Relaxed crystal structures

CaZn(CO3)2 (R-3), relaxed in r2SCAN+U:
{"group": "R-3", "cell": {"a": 4.812, "c": 16.013}, "sites": [["Ca", "3a", 0, 0, 0], ["Zn", "3b", 0, 0, 0.5], ["C", "6c", 0, 0, 0.2423], ["O", "18f", 0.0276, 0.2799, 0.2437]]}
